Relaxed structures from a DFT study of Sc on Al's site paired with one Al vacancy in ScAl (Pm-3m)

They can include metastable forms and reference structures, such as a clean host or a free molecule. Learned potentials proposed many of the starting structures, and made any amorphous part.

A periodic cell (Al52Sc55), relaxed in r2SCAN:
107
Lattice="10.111 10.111 0 10.111 0 10.111 10.111 -10.111 0" pbc="T T T"
Al 10.109 -3.364 0
Al 10.101 0.009 0.008
Al 13.474 0.002 0
Al 13.496 6.725 0.008
Sc 11.84 -8.389 1.72
Sc 8.437 -5.076 1.672
Sc 11.787 -5.067 1.667
Sc 15.17 -5.059 1.694
Sc 5.058 -1.671 1.666
Sc 8.42 -1.7 1.69
Sc 11.795 -1.684 1.686
Sc 15.178 -1.676 1.667
Sc 18.5 -1.729 1.72
Sc 5.043 1.677 1.675
Sc 8.41 1.701 1.699
Sc 11.811 1.692 1.689
Sc 15.187 1.674 1.672
Sc 18.493 1.729 1.727
Sc 8.434 5.068 1.675
Sc 11.783 5.053 1.666
Sc 15.168 5.054 1.692
Sc 11.829 8.393 1.723
Al 20.228 -0.005 3.259
Al 10.156 -6.685 3.425
Al 13.485 -6.701 3.408
Al 16.823 -6.712 3.397
Al 6.743 -3.376 3.366
Al 10.129 -3.397 3.386
Al 13.478 -3.368 3.353
Al 16.812 -3.374 3.409
Al 3.392 -0.007 3.385
Al 6.73 -0.004 3.379
Al 10.121 -0.01 3.361
Al 13.508 -0.018 3.385
Al 16.796 -0.045 3.425
Al 10.115 3.381 3.379
Al 13.487 3.368 3.366
Al 16.828 3.394 3.392
Al 10.118 6.718 3.385
Al 13.493 6.729 3.376
Sc 18.554 -1.676 5.043
Sc 21.899 -1.677 5.048
Sc 18.548 1.674 5.034
Sc 21.898 1.669 5.043
Sc 15.17 -8.415 5.05
Sc 18.526 -5.059 5.051
Sc 11.89 -4.962 5.147
Sc 15.096 -4.985 5.124
Sc 15.073 -1.779 5.147
Sc 8.443 -1.671 5.051
Sc 11.83 -1.719 5.085
Sc 8.434 1.677 5.066
Sc 11.783 1.668 5.051
Sc 15.168 1.694 5.052
Sc 11.812 5.056 5.054
Sc 15.16 5.062 5.06
Sc 18.528 5.054 5.053
Sc 15.166 8.41 5.054
Al 16.812 -6.701 6.735
Al 16.867 -3.368 6.742
Al 20.224 -3.378 6.732
Al 23.585 -3.363 6.746
Al 6.724 -0.007 6.717
Al 13.497 0.01 6.724
Al 16.834 -0.018 6.713
Al 20.22 0.002 6.746
Al 23.599 -0.002 6.732
Al 10.118 3.387 6.717
Al 13.493 3.377 6.727
Al 16.854 3.368 6.733
Al 20.24 3.388 6.713
Al 23.589 3.355 6.742
Al 16.845 6.729 6.727
Al 20.212 6.726 6.723
Al 10.137 -0.026 6.859
Sc 15.073 -4.962 8.33
Sc 11.942 -1.831 8.278
Sc 18.5 -8.389 8.38
Sc 18.553 -5.067 8.434
Sc 21.9 -5.062 8.432
Sc 15.135 -1.719 8.391
Sc 18.534 -1.684 8.425
Sc 21.907 -1.685 8.425
Sc 25.283 -1.677 8.432
Sc 11.829 1.725 8.391
Sc 15.169 1.668 8.438
Sc 18.53 1.691 8.409
Sc 21.906 1.688 8.425
Sc 25.289 1.669 8.433
Sc 15.166 5.056 8.408
Sc 18.554 5.053 8.438
Sc 21.941 5.087 8.39
Sc 18.497 8.393 8.391
Al 20.228 -6.85 10.104
Al 16.796 -6.685 10.064
Al 16.834 -3.397 10.091
Al 23.6 -3.378 10.108
Sc 10.143 -0.031 10.078
Al 13.362 -0.026 10.083
Al 16.859 -0.01 10.099
Al 27.072 -0.006 10.104
Al 13.504 3.387 10.102
Al 16.841 3.381 10.105
Al 20.232 3.364 10.099
Al 23.619 3.388 10.091
Al 16.835 6.719 10.102
Al 20.248 6.86 10.083

A periodic cell (Al52Sc55), relaxed in r2SCAN:
107
Lattice="10.111 10.111 0 10.111 0 10.111 10.111 -10.111 0" pbc="T T T"
Al 10.103 -6.849 0.001
Al 6.704 -6.705 0.001
Al 10.107 -3.354 0
Al 10.125 3.361 -0.001
Al 13.48 3.357 -0.001
Sc 4.999 -1.728 1.612
Sc 11.839 5.112 1.612
Sc 15.079 5.142 1.604
Sc 11.915 8.309 1.65
Sc 11.832 -8.38 1.722
Sc 8.436 -5.065 1.675
Sc 11.789 -5.059 1.667
Sc 15.167 -5.055 1.692
Sc 8.423 -1.685 1.698
Sc 11.803 -1.691 1.688
Sc 15.17 -1.677 1.666
Sc 18.49 -1.72 1.722
Sc 5.054 1.671 1.675
Sc 8.421 1.688 1.691
Sc 11.797 1.686 1.698
Sc 15.175 1.674 1.674
Sc 18.504 1.716 1.732
Sc 8.439 5.057 1.675
Al 20.263 -0.041 3.233
Al 13.491 3.389 3.345
Al 16.801 3.42 3.341
Al 16.833 6.732 3.345
Al 10.118 -6.712 3.385
Al 13.494 -6.724 3.379
Al 10.112 -3.382 3.376
Al 13.483 -3.37 3.368
Al 16.834 -3.381 3.38
Al 6.715 -0.018 3.359
Al 10.111 -0.001 3.36
Al 13.494 -0.002 3.378
Al 16.821 -0.008 3.387
Al 6.741 3.368 3.364
Al 10.128 3.394 3.357
Al 10.129 6.732 3.364
Al 13.497 6.725 3.392
Al 13.491 10.092 3.366
Sc 18.544 -1.677 5.048
Sc 18.546 1.676 5.033
Sc 21.899 1.678 5.048
Sc 11.803 5.053 5.046
Sc 15.168 8.417 5.048
Sc 15.164 -8.415 5.052
Sc 11.804 -5.058 5.059
Sc 15.171 -5.059 5.052
Sc 18.525 -5.054 5.05
Sc 8.433 -1.678 5.06
Sc 11.784 -1.673 5.055
Sc 15.169 -1.694 5.062
Sc 21.895 -1.674 5.054
Sc 8.435 1.676 5.074
Sc 11.788 1.678 5.06
Sc 15.165 1.697 5.057
Sc 15.17 5.051 5.055
Sc 18.526 5.056 5.056
Al 20.228 -6.711 6.721
Al 10.129 -3.382 6.743
Al 13.496 -3.388 6.716
Al 20.223 -3.384 6.731
Al 13.491 -0.017 6.743
Al 20.223 0 6.748
Al 23.603 -0.002 6.732
Al 26.933 -0.006 6.721
Al 13.492 3.388 6.727
Al 16.854 3.37 6.744
Al 13.48 6.739 6.74
Al 16.836 6.727 6.728
Al 13.489 -6.721 6.763
Al 16.803 -6.691 6.765
Al 16.834 -3.38 6.764
Al 16.827 -0.019 6.751
Al 20.241 3.396 6.75
Al 10.149 -0.038 6.872
Sc 18.503 -8.393 8.379
Sc 18.547 -5.066 8.435
Sc 21.898 -5.06 8.442
Sc 18.536 -1.686 8.41
Sc 21.913 -1.692 8.42
Sc 25.281 -1.678 8.439
Sc 11.829 1.733 8.385
Sc 15.165 1.673 8.431
Sc 18.533 1.689 8.415
Sc 21.907 1.687 8.411
Sc 25.287 1.676 8.433
Sc 15.166 5.056 8.415
Sc 18.551 5.057 8.433
Sc 18.49 8.392 8.385
Sc 15.081 -4.971 8.503
Sc 11.912 -1.801 8.454
Sc 15.108 -1.73 8.496
Sc 21.951 5.113 8.498
Al 16.864 -3.369 10.11
Al 23.601 -3.379 10.109
Sc 10.134 -0.023 10.11
Al 13.375 0.014 10.107
Al 16.86 -0.014 10.107
Al 20.22 0.001 10.11
Al 23.576 0.004 10.108
Al 27.069 0.007 10.109
Al 13.507 3.388 10.109
Al 16.847 3.375 10.109
Al 16.834 6.716 10.108
Al 20.209 6.848 10.11

A periodic cell (Al52Sc55), relaxed in r2SCAN:
107
Lattice="10.111 10.111 0 10.111 0 10.111 10.111 -10.111 0" pbc="T T T"
Al 10.075 -3.406 0.043
Al 13.538 -3.427 0.039
Al 13.517 0.036 0.044
Al 6.804 0.07 0.005
Al 10.053 0.058 0.039
Al 10.041 3.308 0.004
Al 3.439 3.434 0.005
Al 6.678 6.671 0.005
Sc 11.796 -1.685 1.628
Sc 11.846 -8.422 1.656
Sc 8.376 -5.104 1.698
Sc 11.797 -5.094 1.683
Sc 8.387 -1.684 1.682
Sc 15.206 -1.686 1.682
Sc 18.533 -1.735 1.657
Sc 5.059 -1.635 1.657
Sc 5.048 1.678 1.676
Sc 11.795 1.724 1.682
Sc 15.215 1.735 1.698
Sc 18.549 1.673 1.669
Sc 8.433 5.063 1.676
Sc 11.746 5.052 1.657
Sc 15.154 5.068 1.669
Sc 15.209 -5.098 1.752
Sc 8.383 1.729 1.752
Sc 11.796 8.426 1.878
Al 10.09 -3.391 3.296
Al 13.49 -3.379 3.306
Al 10.102 0.009 3.306
Al 13.502 0.021 3.295
Al 20.207 0.015 3.314
Al 13.496 6.726 3.314
Al 13.52 -10.072 3.405
Al 10.12 -6.713 3.397
Al 13.462 -6.725 3.43
Al 16.852 -6.74 3.447
Al 6.768 -3.361 3.397
Al 16.836 -3.352 3.43
Al 20.183 -3.409 3.405
Al 6.756 -0.018 3.43
Al 16.824 -0.009 3.397
Al 13.472 3.343 3.397
Al 10.13 3.355 3.431
Al 16.852 3.371 3.452
Sc 11.796 -1.685 4.909
Sc 18.564 -1.668 5.03
Sc 18.536 1.686 5.016
Sc 21.89 1.658 5.03
Sc 11.813 5.083 5.03
Sc 15.167 5.055 5.015
Sc 15.139 8.409 5.029
Sc 15.186 -8.406 5.056
Sc 18.517 -5.075 5.056
Sc 11.77 -4.959 5.125
Sc 15.104 -4.993 5.115
Sc 8.522 -1.711 5.126
Sc 15.07 -1.659 5.125
Sc 21.907 -1.685 5.066
Sc 8.488 1.623 5.116
Sc 11.822 1.589 5.125
Sc 15.077 1.596 5.151
Sc 18.625 5.144 5.151
Al 16.851 -6.741 6.74
Al 20.212 -3.38 6.719
Al 16.897 -3.345 6.695
Al 16.917 -0.005 6.705
Al 20.211 0.011 6.74
Al 23.602 0.01 6.719
Al 20.227 3.305 6.705
Al 23.568 3.324 6.696
Al 10.135 3.417 6.696
Al 13.476 3.436 6.705
Al 16.851 3.371 6.689
Al 13.492 6.731 6.74
Al 16.786 6.746 6.705
Al 16.805 10.087 6.696
Al 13.316 -3.205 6.931
Al 10.275 -0.164 6.931
Al 10.43 -3.051 7.093
Al 13.162 -0.318 7.093
Sc 18.592 -8.481 8.368
Sc 18.533 -5.058 8.412
Sc 15.111 -5 8.368
Sc 21.899 -5.02 8.444
Sc 18.572 -1.694 8.444
Sc 25.242 -1.676 8.445
Sc 15.334 -1.646 8.424
Sc 15.12 1.639 8.394
Sc 18.515 1.707 8.392
Sc 21.916 1.65 8.444
Sc 25.28 1.688 8.413
Sc 11.835 1.853 8.424
Sc 21.868 4.888 8.424
Sc 15.187 5.035 8.392
Sc 18.583 5.102 8.394
Sc 18.369 8.387 8.424
Sc 21.907 -1.685 8.454
Sc 13.184 -3.073 9.861
Sc 10.408 -0.297 9.86
Al 16.852 -6.741 10.044
Al 13.353 -0.128 10.034
Al 20.35 6.869 10.034
Al 20.193 -6.771 10.109
Al 16.82 -3.399 10.109
Al 26.994 0.029 10.109
Al 16.851 3.371 10.081
Al 23.621 3.402 10.109

A periodic cell (Al52Sc55), relaxed in r2SCAN:
107
Lattice="10.111 10.111 0 10.111 0 10.111 10.111 -10.111 0" pbc="T T T"
Al 10.112 -6.843 0.014
Al 10.076 3.326 0.036
Al 16.878 3.342 0.007
Al 6.757 3.432 0.016
Al 3.372 -0.14 0.111
Al 6.548 -3.214 0.153
Sc 3.542 -3.127 0.207
Al 6.48 -0.258 0.229
Sc 11.898 -8.418 1.748
Sc 11.762 -5.071 1.678
Sc 8.388 -4.993 1.677
Sc 15.164 -4.998 1.696
Sc 8.548 -1.709 1.673
Sc 11.85 -1.699 1.686
Sc 15.162 -1.688 1.676
Sc 18.474 -1.744 1.696
Sc 8.322 1.586 1.682
Sc 15.155 1.644 1.661
Sc 11.807 1.72 1.689
Sc 18.526 1.717 1.708
Sc 5.027 1.798 1.662
Sc 15.183 4.91 1.708
Sc 8.469 5.088 1.66
Sc 11.801 5.09 1.741
Sc 11.651 8.371 1.826
Al 6.495 -3.148 3.124
Al 3.599 -0.257 3.133
Al 6.504 -0.24 3.143
Al 13.65 6.87 3.217
Al 16.859 -6.696 3.344
Al 10.155 -0.004 3.348
Al 20.166 0.025 3.284
Al 13.492 -6.664 3.405
Al 10.162 -3.376 3.408
Al 13.442 -3.413 3.404
Al 16.882 -3.402 3.415
Al 13.469 0.034 3.403
Al 16.855 0.014 3.38
Al 10.056 3.347 3.357
Al 13.482 3.331 3.412
Al 16.865 3.332 3.372
Al 20.211 3.395 3.389
Al 20.147 -3.405 3.468
Sc 15.159 -8.51 4.941
Sc 8.339 -1.672 4.979
Sc 15.155 -1.704 5.012
Sc 21.958 -1.663 5.023
Sc 8.351 1.595 4.982
Sc 21.956 1.619 4.991
Sc 15.197 1.71 5.048
Sc 11.83 5.087 5.02
Sc 15.183 5.11 5.001
Sc 18.457 5.127 4.98
Sc 11.779 -5.086 5.113
Sc 15.182 -5.051 5.08
Sc 18.524 -5.112 5.089
Sc 11.797 -1.672 5.08
Sc 18.556 -1.645 5.055
Sc 11.741 1.698 5.062
Sc 18.561 1.692 5.054
Sc 15.155 8.406 5.188
Al 13.536 -6.768 6.722
Al 16.809 -6.789 6.715
Al 10.079 -3.354 6.697
Al 16.901 -3.354 6.697
Al 20.185 -3.361 6.714
Al 16.857 0.016 6.676
Al 13.511 0.069 6.656
Al 10.076 3.35 6.701
Al 20.166 3.346 6.711
Al 13.512 3.365 6.691
Al 16.879 3.374 6.736
Al 13.499 -3.41 6.768
Al 23.581 -3.397 6.789
Al 10.082 0.003 6.811
Al 20.212 0.019 6.759
Al 23.606 0.041 6.785
Al 26.93 0.022 6.777
Al 16.856 6.715 6.782
Sc 11.88 -1.66 8.345
Sc 15.178 -1.64 8.267
Sc 18.53 -8.384 8.379
Sc 21.854 -5.104 8.374
Sc 21.891 -1.685 8.386
Sc 11.877 1.707 8.412
Sc 21.889 1.744 8.399
Sc 15.169 5.021 8.39
Sc 18.591 5.047 8.429
Sc 21.892 5.053 8.432
Sc 18.51 8.391 8.391
Sc 15.227 -5.014 8.459
Sc 18.504 -5.032 8.466
Sc 18.477 -1.671 8.488
Sc 25.274 -1.676 8.479
Sc 15.183 1.646 8.487
Sc 18.451 1.617 8.493
Sc 25.276 1.698 8.467
Al 23.592 -6.657 10.099
Al 20.277 -3.373 10.077
Al 23.555 -3.425 10.055
Sc 10.138 -0.031 10.107
Al 20.278 0.022 10.11
Al 23.538 0.017 10.081
Al 27.077 0.018 10.099
Al 23.582 3.434 10.103
Al 16.842 6.692 10.07
Al 20.3 6.856 10.072

A periodic cell (Al52Sc55), relaxed in r2SCAN:
107
Lattice="10.111 10.111 0 10.111 0 10.111 10.111 -10.111 0" pbc="T T T"
Al 10.093 -6.745 0.05
Al 6.756 -3.394 0.022
Al 13.501 -3.387 0.014
Al 10.065 -3.454 0.082
Al 10.074 0.091 0.06
Al 10.057 3.298 0.07
Sc 11.856 -8.432 1.642
Sc 15.213 -1.652 1.641
Sc 5.023 -1.638 1.591
Sc 5.012 1.644 1.621
Sc 15.226 1.657 1.605
Sc 15.122 5.089 1.649
Sc 11.846 -5.09 1.718
Sc 15.211 -5.065 1.692
Sc 8.428 -1.672 1.696
Sc 11.77 -1.694 1.656
Sc 18.534 -1.722 1.679
Sc 8.35 1.735 1.741
Sc 11.863 1.741 1.685
Sc 18.515 1.658 1.656
Sc 8.391 5.047 1.691
Sc 11.778 5.044 1.694
Sc 8.357 -5.123 1.75
Sc 11.736 8.391 1.871
Al 6.72 -3.31 3.336
Al 13.545 -3.325 3.304
Al 13.526 0.001 3.294
Al 10.119 0.101 3.287
Al 20.217 0.061 3.326
Al 13.537 6.778 3.339
Al 13.557 -6.782 3.409
Al 16.751 -6.788 3.415
Al 10.135 -6.746 3.373
Al 10.093 -3.422 3.372
Al 20.168 -3.443 3.44
Al 16.794 -3.314 3.42
Al 3.417 0.006 3.397
Al 6.7 -0.018 3.36
Al 16.795 0.006 3.422
Al 10.124 3.325 3.414
Al 13.596 3.328 3.41
Al 16.722 3.307 3.431
Sc 11.765 -1.643 4.89
Sc 18.461 -5.114 5.003
Sc 18.558 -1.651 5.011
Sc 8.486 -1.639 5.048
Sc 18.528 1.72 5.018
Sc 11.864 5.053 4.997
Sc 15.199 -8.49 5.117
Sc 11.856 -5.014 5.059
Sc 15.123 -4.994 5.094
Sc 21.893 -1.681 5.051
Sc 8.437 1.635 5.103
Sc 11.852 1.608 5.13
Sc 21.927 1.685 5.053
Sc 15.226 5.133 5.082
Sc 18.515 5.082 5.08
Sc 15.188 8.422 5.095
Sc 15.064 -1.647 5.168
Sc 15.039 1.544 5.194
Al 20.185 -3.433 6.647
Al 10.119 3.451 6.637
Al 13.528 -6.769 6.732
Al 16.93 -3.348 6.682
Al 16.934 0.005 6.733
Al 20.21 0.023 6.715
Al 16.795 3.317 6.732
Al 13.525 3.444 6.737
Al 20.217 3.412 6.677
Al 16.811 -6.733 6.756
Al 23.564 -3.349 6.753
Al 23.559 -0.038 6.776
Al 16.999 6.847 6.802
Al 16.93 10.034 6.815
Al 13.286 -3.284 6.892
Al 10.126 -0.16 6.898
Sc 10.333 -3.1 7.035
Al 12.966 -0.495 7.233
Sc 18.597 -8.42 8.377
Sc 18.539 -5.069 8.41
Sc 15.134 -4.964 8.376
Sc 21.881 -5.029 8.433
Sc 15.334 -1.676 8.415
Sc 18.599 -1.706 8.444
Sc 25.303 -1.698 8.436
Sc 15.064 1.57 8.385
Sc 25.299 1.644 8.427
Sc 18.558 1.727 8.389
Sc 21.893 1.688 8.42
Sc 11.765 1.848 8.381
Sc 15.213 5.097 8.391
Sc 21.84 -1.712 8.45
Sc 21.847 4.867 8.459
Sc 18.534 5.059 8.46
Al 18.434 8.358 8.491
Sc 13.093 -3.043 9.781
Sc 10.333 -0.297 9.839
Al 16.831 -6.709 10.049
Al 13.285 -0.153 10.022
Al 27.11 -0.064 10.002
Al 20.274 6.829 10.02
Al 23.564 -0.015 10.086
Al 16.93 0.057 10.086
Al 16.794 3.318 10.052
Al 13.545 3.433 10.063
Al 23.648 3.399 10.072
Al 16.861 6.751 10.098

A periodic cell (Al52Sc55), relaxed in r2SCAN:
107
Lattice="10.111 10.111 0 10.111 0 10.111 10.111 -10.111 0" pbc="T T T"
Al 16.804 -3.375 0.04
Al 16.94 0 0.005
Al 10.091 3.33 0.004
Al 16.879 3.334 0.014
Sc 3.328 -3.255 0.072
Al 6.687 -0.071 0.139
Al 6.706 3.353 0.077
Al 10.317 6.929 0.118
Sc 10.252 10.018 0.059
Al 6.538 -3.204 0.183
Sc 11.778 -5.083 1.673
Sc 8.392 -5.004 1.674
Sc 15.15 -5.049 1.694
Sc 8.517 -1.705 1.671
Sc 11.818 -1.681 1.691
Sc 18.495 -1.715 1.698
Sc 15.127 -1.647 1.681
Sc 4.938 1.575 1.747
Sc 8.424 1.656 1.692
Sc 11.822 1.717 1.683
Sc 15.14 1.675 1.657
Sc 18.531 1.706 1.713
Sc 11.787 5.004 1.732
Sc 15.188 4.976 1.701
Sc 8.457 5.076 1.652
Sc 11.854 -8.363 1.754
Al 4.849 -1.473 1.792
Sc 12.02 8.587 2.014
Al 6.619 -3.229 3.245
Al 6.7 -0.106 3.227
Al 16.823 -3.361 3.347
Al 20.208 0.008 3.294
Al 6.709 3.364 3.309
Al 13.567 6.704 3.273
Al 10.137 6.77 3.344
Al 13.512 -6.715 3.404
Al 10.153 -3.399 3.402
Al 13.469 -3.396 3.371
Al 10.161 0.021 3.381
Al 13.467 0.044 3.415
Al 16.834 -0.005 3.37
Al 10.086 3.345 3.392
Al 13.487 3.34 3.436
Al 16.868 3.34 3.366
Al 20.204 3.399 3.419
Sc 15.02 8.541 4.889
Sc 15.14 -8.468 5.006
Sc 18.517 -5.046 4.998
Sc 8.402 -1.677 4.998
Sc 18.552 -1.678 5.038
Sc 8.352 1.633 5.022
Sc 21.976 1.591 4.989
Sc 15.208 1.689 5.048
Sc 18.552 1.667 5.048
Sc 15.206 5.087 5.015
Sc 18.459 5.106 5.018
Sc 11.816 -5.076 5.088
Sc 15.19 -5.046 5.069
Sc 11.82 -1.689 5.069
Sc 15.148 -1.708 5.053
Sc 21.915 -1.678 5.091
Sc 11.757 1.708 5.101
Sc 11.803 5.089 5.068
Al 13.519 -6.733 6.742
Al 16.859 -6.738 6.715
Al 20.127 -6.703 6.708
Al 10.071 -3.379 6.664
Al 16.888 -3.352 6.719
Al 20.161 -3.385 6.744
Al 16.875 -0.009 6.705
Al 13.525 0.05 6.687
Al 13.558 3.379 6.699
Al 16.871 3.365 6.727
Al 20.168 3.364 6.686
Al 13.562 6.752 6.743
Al 16.776 6.836 6.691
Al 16.801 10.032 6.73
Al 13.523 -3.42 6.829
Al 10.066 -0.013 6.786
Al 20.192 0.011 6.769
Al 23.621 0.005 6.764
Sc 11.82 -1.679 8.271
Sc 18.516 -8.436 8.383
Sc 21.909 -5.093 8.379
Sc 21.899 -1.71 8.392
Sc 15.203 -1.625 8.407
Sc 11.828 1.747 8.366
Sc 21.897 1.732 8.375
Sc 25.3 1.695 8.433
Sc 15.214 5.046 8.41
Sc 21.818 5.058 8.413
Sc 18.533 8.346 8.434
Sc 15.252 -5.025 8.46
Sc 18.492 -5.02 8.494
Sc 18.494 -1.695 8.486
Sc 25.277 -1.673 8.472
Sc 15.196 1.661 8.461
Sc 18.482 1.674 8.458
Sc 18.539 5.094 8.456
Al 20.206 -6.826 10.109
Al 20.276 -3.389 10.088
Al 23.582 -3.406 10.089
Al 13.371 -0.075 10.078
Al 20.271 0.031 10.081
Al 23.541 0.023 10.066
Al 13.528 3.392 10.105
Al 23.582 3.463 10.055

A periodic cell (Al52Sc55), relaxed in r2SCAN:
107
Lattice="10.111 10.111 0 10.111 0 10.111 10.111 -10.111 0" pbc="T T T"
Al 10.147 -6.774 0.038
Al 10.214 -3.39 0.017
Al 13.395 -3.374 0.001
Al 13.427 -0.005 0.021
Al 6.708 3.3 0.009
Al 13.554 3.358 0.003
Al 10.134 0.067 0.104
Al 10.042 3.229 0.155
Sc 8.424 -5.005 1.632
Sc 15.262 -4.955 1.582
Sc 4.971 -1.673 1.617
Sc 8.452 -1.724 1.649
Sc 15.269 -1.711 1.568
Sc 4.987 1.615 1.637
Sc 15.273 1.611 1.604
Sc 18.502 1.608 1.605
Sc 15.14 5.128 1.611
Sc 11.815 -8.46 1.686
Sc 11.837 -5.115 1.742
Sc 11.816 -1.666 1.744
Sc 11.767 5.022 1.716
Sc 8.349 5.063 1.675
Sc 8.319 1.661 1.762
Sc 11.88 1.724 1.75
Sc 18.575 -1.751 1.851
Sc 11.698 8.373 1.945
Al 13.527 -3.366 3.323
Al 6.701 -3.336 3.313
Al 6.67 -0.091 3.325
Al 10.102 0.059 3.311
Al 13.629 3.411 3.327
Al 20.144 3.394 3.344
Al 16.87 3.475 3.263
Al 13.638 -6.749 3.376
Al 16.711 -6.734 3.36
Al 10.147 -3.411 3.401
Al 16.819 -3.382 3.439
Al 16.828 -0.067 3.405
Al 13.61 0.004 3.372
Al 20.177 0.073 3.411
Al 10.036 3.37 3.368
Al 13.554 6.735 3.38
Al 20.154 -3.528 3.509
Al 13.561 10.096 3.465
Sc 8.462 -1.673 4.929
Sc 15.277 1.795 4.942
Sc 11.816 -1.611 5.04
Sc 11.783 1.738 5
Sc 18.468 1.737 5.001
Sc 21.941 1.753 4.985
Sc 11.88 4.988 5.014
Sc 11.815 -5.059 5.088
Sc 18.43 -5.135 5.077
Sc 15.098 -5.01 5.123
Sc 15.154 -1.757 5.087
Sc 18.553 -1.694 5.101
Sc 21.893 -1.702 5.051
Sc 8.365 1.647 5.091
Sc 15.273 5.134 5.127
Sc 18.501 5.133 5.13
Sc 15.305 -8.525 5.152
Sc 15.256 8.4 5.185
Al 13.651 0.222 6.517
Al 20.231 0.095 6.644
Al 20.213 -6.684 6.679
Al 20.245 -3.478 6.672
Al 23.538 -3.395 6.744
Al 16.835 0.037 6.701
Al 23.547 0.036 6.702
Al 20.177 3.328 6.665
Al 13.611 3.366 6.734
Al 16.781 -6.697 6.829
Al 16.868 -3.368 6.788
Al 10.006 -0.077 6.816
Al 16.828 3.333 6.805
Al 23.672 3.273 6.753
Al 13.237 -3.371 6.912
Al 17.141 6.942 6.973
Al 17.178 9.826 7.023
Sc 20.224 7.029 7.106
Al 12.109 -1.231 7.969
Sc 15.098 -1.609 8.348
Sc 11.816 1.699 8.35
Sc 18.573 -8.302 8.411
Sc 21.928 -5.117 8.405
Sc 15.082 -4.99 8.411
Sc 18.596 -1.665 8.403
Sc 21.838 -1.652 8.39
Sc 25.153 -1.688 8.426
Sc 18.552 1.637 8.433
Sc 25.367 1.553 8.449
Sc 21.893 1.687 8.44
Sc 15.269 5.17 8.449
Sc 18.563 -5.022 8.462
Sc 15.154 1.651 8.495
Sc 21.809 4.793 8.476
Sc 18.574 4.887 8.489
Al 17.221 7.033 9.816
Sc 20.224 9.743 9.82
Sc 13.077 -3.134 9.872
Al 27.252 -0.235 9.908
Al 16.78 -3.294 10.032
Al 16.812 -6.686 10.075
Al 13.237 -0.174 10.108
Al 16.868 -0.05 10.106
Al 13.527 3.415 10.105
Al 20.265 6.76 10.089
